Relaxed crystal structures

Mn3Ga2O8 (C2/m), relaxed in r2SCAN+U:
{"group": "C2/m", "cell": {"a": 13.134, "b": 2.957, "c": 9.644, "beta": 127.71}, "sites": [["Mn", "2a", 0, 0, 0], ["Mn", "4i", 0.7662, 0, 0.3609], ["Ga", "4i", 0.4665, 0, 0.2821], ["O", "4i", 0.4547, 0, 0.0796], ["O", "4i", 0.166, 0, 0.2147], ["O", "4i", 0.6432, 0, 0.4711], ["O", "4i", 0.8925, 0, 0.2909]]}
